Relaxed surfaces of Rb2TeS4 (C2/m)

Miller indices refer to the conventional cell with roughly a = 11.1 Å, b = 8.4 Å, c = 5.1 Å, beta = 111.2°. A slab's termination, or an adsorbate's site, needn't be the most stable one. Unless it was free, the lattice is the bulk crystal's, which may come from another functional.

A (100) slab (6 Rb, 12 S and 3 Te atoms), relaxed in r2SCAN+rVV10:
21
Lattice="4.9972 0 0 0 8.1464 0 0 0 29.3142" pbc="T T F"
Rb 3.638 0 8.097
S 1.094 2.151 8.947
S 1.094 5.996 8.947
Te 2.845 4.073 9.658
S 4.612 2.141 10.404
S 4.612 6.006 10.404
Rb 2.023 0 11.481
Rb 0.799 4.073 12.887
S 3.243 1.935 13.933
S 3.243 6.211 13.933
Te 0 0 14.657
S 1.754 1.935 15.381
S 1.754 6.211 15.381
Rb 4.198 4.073 16.427
Rb 2.974 0 17.833
S 0.386 2.141 18.911
S 0.386 6.006 18.911
Te 2.152 4.073 19.656
S 3.903 2.151 20.368
S 3.903 5.996 20.368
Rb 1.359 0 21.217

A (22-1) slab (8 Rb, 16 S and 4 Te atoms), relaxed in r2SCAN+rVV10:
28
Lattice="6.764 0 0 -1.3228 10.0428 0 0 0 25.3394" pbc="T T F"
Rb 0.466 5.681 8.036
S 1.232 0.521 8.071
S 3.803 5.449 8.088
S 4.331 7.454 8.217
Rb 5.133 2.346 8.349
Te 2.255 8.94 8.364
S 1.803 2.449 8.556
S 2.209 9.18 10.837
Rb -1.138 9.235 10.921
S -0.333 4.131 11.037
Te 1.784 2.669 11.133
S 4.174 1.037 11.332
Rb 3.587 5.991 11.298
S 0.228 6.107 11.338
S 1.898 2.902 14.002
Rb 5.303 3.017 14.042
S 4.716 7.972 14.007
Te 0.342 6.339 14.207
S 2.459 4.877 14.302
Rb 1.941 9.816 14.418
S 5.358 9.871 14.503
S 0.323 6.559 16.783
Te 6.635 0.068 16.975
Rb 3.758 6.662 16.99
S 4.559 1.554 17.122
Rb 1.66 3.328 17.304
S 5.087 3.56 17.251
S 0.894 8.487 17.269

A (310) slab (8 Rb, 16 S and 4 Te atoms), relaxed in r2SCAN+rVV10:
28
Lattice="4.9972 0 0 2.1529 13.185 0 0 0 27.8773" pbc="T T F"
S 3.308 1.329 8.015
Rb 2.94 9.137 9.248
S 1.852 2.051 9.292
Rb 4.359 4.145 9.367
Te 4.934 0.023 9.455
S 5.415 11.192 9.659
S 5.403 7.141 10.654
S 3.964 11.582 11.097
S 3.936 7.61 12.048
Te 2.22 5.603 12.216
Rb 2.941 1.181 12.338
S 5.382 3.542 12.431
Rb 6.379 9.961 12.639
S 3.877 4.211 13.692
S 2.582 12.695 14.185
Rb 5.077 6.944 15.238
S 3.921 0.178 15.447
Rb 1.365 2.539 15.539
Te 4.239 11.303 15.661
S 2.523 9.295 15.829
S 2.495 5.324 16.78
S 6.053 9.764 17.224
S 1.044 5.714 18.218
Te 4.368 3.697 18.422
Rb 2.099 12.76 18.51
S 2.453 1.67 18.585
Rb 3.519 7.769 18.629
S 0.997 2.391 19.862
